Relaxed structures: P3121 Se(10-10) on I4/mmm Ba2ZrO4(001)

4 cells of Se(10-10) on 5 of Ba2ZrO4(001), with [1-210] along [010]; the film is strained by +3.9% and −3.0% in the plane and −1.4% along its normal. The learned potential PET-MAD placed the film on the substrate, for up to three pairs of terminations. DFT then relaxed up to 6 Å on each side of the interface, with the rest of the substrate held and the rest of the film rigid, and the same atoms of each slab alone.

The interface (Ba30O60Se72Zr15), relaxed in r2SCAN+rVV10:
177
Lattice="4.1816 0 0 0 20.9081 0 0 0 53.76" pbc="T T F"
O 4.17 0.004 6.634
O 4.17 4.186 6.634
O 4.17 8.367 6.634
O 4.17 12.549 6.634
O 4.17 16.731 6.634
Ba 2.094 2.093 6.753
Ba 2.094 6.275 6.753
Ba 2.094 10.457 6.753
Ba 2.094 14.638 6.753
Ba 2.094 18.82 6.753
Zr 4.179 0.002 8.699
O 4.175 2.093 8.704
O 2.086 4.179 8.702
Zr 4.179 4.184 8.699
O 4.175 6.275 8.704
O 2.086 8.36 8.702
Zr 4.179 8.366 8.699
O 4.175 10.457 8.704
O 2.086 12.542 8.702
Zr 4.179 12.547 8.699
O 4.175 14.638 8.704
O 2.086 16.724 8.702
Zr 4.179 16.729 8.699
O 4.175 18.82 8.704
O 2.086 20.905 8.702
Ba 2.088 2.091 10.707
Ba 2.088 6.273 10.707
Ba 2.088 10.454 10.707
Ba 2.088 14.636 10.707
Ba 2.088 18.818 10.707
O 4.176 0.008 10.849
O 4.176 4.19 10.849
O 4.176 8.371 10.849
O 4.176 12.553 10.849
O 4.176 16.735 10.849
O 2.091 2.091 13.312
O 2.091 6.272 13.312
O 2.091 10.454 13.312
O 2.091 14.636 13.312
O 2.091 18.817 13.312
Ba 0 0 13.448
Ba 0 4.182 13.448
Ba 0 8.363 13.448
Ba 0 12.545 13.448
Ba 0 16.726 13.448
O 2.091 0 15.43
O 0 2.091 15.43
Zr 2.091 2.091 15.43
O 2.091 4.182 15.43
O 0 6.272 15.43
Zr 2.091 6.272 15.43
O 2.091 8.363 15.43
O 0 10.454 15.43
Zr 2.091 10.454 15.43
O 2.091 12.545 15.43
O 0 14.636 15.43
Zr 2.091 14.636 15.43
O 2.091 16.726 15.43
O 0 18.817 15.43
Zr 2.091 18.817 15.43
Ba 0 0 17.413
Ba 0 4.182 17.413
Ba 0 8.363 17.413
Ba 0 12.545 17.413
Ba 0 16.726 17.413
O 2.091 2.091 17.549
O 2.091 6.272 17.549
O 2.091 10.454 17.549
O 2.091 14.636 17.549
O 2.091 18.817 17.549
O 0.037 8.314 19.99
O 0.005 12.549 19.989
O 4.175 16.777 20.007
O 4.179 0.106 20.062
O 4.178 4.135 20.099
Ba 2.081 10.481 20.148
Ba 2.07 14.637 20.15
Ba 2.084 2.035 20.209
Ba 2.087 6.325 20.176
Ba 2.075 18.806 20.181
Zr 4.176 4.189 22.13
O 4.175 6.273 22.126
O 2.107 8.382 22.1
Zr 4.18 8.393 22.124
O 0 10.461 22.096
O 2.078 12.559 22.12
Zr 4.151 12.556 22.129
O 4.163 14.639 22.115
O 2.072 16.73 22.139
Zr 4.153 16.717 22.148
O 2.082 0.011 22.185
O 4.163 18.825 22.166
Zr 4.171 20.885 22.212
O 4.169 2.126 22.322
O 2.085 4.19 22.284
Ba 2.075 6.446 24.166
O 0.117 8.337 24.168
Ba 1.972 10.562 24.171
O 0.053 12.501 24.174
Ba 1.997 14.617 24.159
O 0.018 16.714 24.197
Ba 2.038 18.642 24.246
O 0.009 0.06 24.26
Ba 2.093 1.847 24.288
O 0.034 4.51 24.395
Se 4.045 4.024 26.213
Se 3.848 9.202 26.755
Se 4.015 19.617 26.845
Se 3.946 14.449 26.946
Se 2.715 5.683 27.437
Se 2.588 0.572 27.666
Se 2.563 16.25 27.744
Se 2.564 10.979 27.754
Se 4.131 2.179 28.409
Se 4.099 7.404 28.362
Se 4.023 12.7 28.583
Se 4.05 17.953 28.557
Se 2.032 3.884 30.393
Se 1.96 9.146 30.451
Se 1.931 14.406 30.475
Se 1.932 19.646 30.47
Se 0.576 5.651 31.201
Se 0.517 10.899 31.27
Se 0.489 16.142 31.326
Se 0.508 0.451 31.369
Se 1.957 2.191 32.108
Se 1.957 7.417 32.108
Se 1.957 12.644 32.108
Se 1.957 17.872 32.108
Se 4.05 3.928 34.123
Se 4.05 9.155 34.123
Se 4.05 14.382 34.123
Se 4.05 19.609 34.123
Se 2.609 0.443 34.965
Se 2.609 5.67 34.965
Se 2.609 10.897 34.965
Se 2.609 16.124 34.965
Se 4.048 2.191 35.791
Se 4.048 7.417 35.791
Se 4.048 12.644 35.791
Se 4.048 17.872 35.791
Se 1.959 3.928 37.806
Se 1.959 9.155 37.806
Se 1.959 14.382 37.806
Se 1.959 19.609 37.806
Se 0.518 0.443 38.648
Se 0.518 5.67 38.648
Se 0.518 10.897 38.648
Se 0.518 16.124 38.648
Se 1.957 2.191 39.474
Se 1.957 7.417 39.474
Se 1.957 12.644 39.474
Se 1.957 17.872 39.474
Se 4.05 3.928 41.489
Se 4.05 9.155 41.489
Se 4.05 14.382 41.489
Se 4.05 19.609 41.489
Se 2.609 0.443 42.331
Se 2.609 5.67 42.331
Se 2.609 10.897 42.331
Se 2.609 16.124 42.331
Se 4.014 2.2 43.148
Se 4.014 7.427 43.148
Se 4.014 12.654 43.148
Se 4.014 17.881 43.148
Se 1.913 4.016 45.287
Se 1.913 9.243 45.287
Se 1.913 14.47 45.287
Se 1.913 19.697 45.287
Se 0.506 0.518 46.194
Se 0.506 5.745 46.194
Se 0.506 10.972 46.194
Se 0.506 16.199 46.194
Se 1.877 2.289 46.951
Se 1.877 7.516 46.951
Se 1.877 12.743 46.951
Se 1.877 17.97 46.951

The strained slab of P3121 Se(10-10) alone (Se72), relaxed in r2SCAN+rVV10:
72
Lattice="4.1816 0 0 0 20.9081 0 0 0 33.6" pbc="T T F"
Se 3.933 3.939 6.708
Se 3.933 9.163 6.708
Se 3.932 14.388 6.708
Se 3.932 19.619 6.71
Se 2.537 0.472 7.511
Se 2.536 5.699 7.51
Se 2.535 10.922 7.511
Se 2.536 16.148 7.511
Se 3.959 2.232 8.372
Se 3.958 7.457 8.373
Se 3.958 12.681 8.372
Se 3.958 17.909 8.371
Se 1.859 4.024 10.433
Se 1.859 9.252 10.434
Se 1.859 14.478 10.433
Se 1.859 19.705 10.433
Se 0.429 0.543 11.271
Se 0.429 5.77 11.271
Se 0.429 10.997 11.271
Se 0.429 16.225 11.271
Se 1.862 2.297 12.106
Se 1.862 7.524 12.106
Se 1.862 12.751 12.106
Se 1.862 17.978 12.106
Se 3.955 4.035 14.122
Se 3.955 9.262 14.122
Se 3.955 14.489 14.122
Se 3.955 19.716 14.122
Se 2.515 0.55 14.963
Se 2.515 5.777 14.963
Se 2.515 11.004 14.963
Se 2.515 16.231 14.963
Se 3.953 2.297 15.789
Se 3.953 7.524 15.789
Se 3.953 12.751 15.789
Se 3.953 17.978 15.789
Se 1.865 4.035 17.805
Se 1.865 9.262 17.805
Se 1.865 14.489 17.805
Se 1.865 19.716 17.805
Se 0.424 0.55 18.647
Se 0.424 5.777 18.647
Se 0.424 11.004 18.647
Se 0.424 16.231 18.647
Se 1.862 2.297 19.473
Se 1.862 7.524 19.473
Se 1.862 12.751 19.473
Se 1.862 17.978 19.473
Se 3.955 4.035 21.488
Se 3.955 9.262 21.488
Se 3.955 14.489 21.488
Se 3.955 19.716 21.488
Se 2.515 0.55 22.33
Se 2.515 5.777 22.33
Se 2.515 11.004 22.33
Se 2.515 16.231 22.33
Se 3.919 2.307 23.146
Se 3.919 7.534 23.146
Se 3.919 12.76 23.146
Se 3.919 17.988 23.146
Se 1.818 4.123 25.286
Se 1.818 9.35 25.286
Se 1.818 14.577 25.286
Se 1.818 19.804 25.286
Se 0.412 0.625 26.193
Se 0.412 5.852 26.193
Se 0.412 11.079 26.193
Se 0.412 16.306 26.193
Se 1.782 2.396 26.95
Se 1.782 7.623 26.95
Se 1.782 12.85 26.95
Se 1.782 18.077 26.95
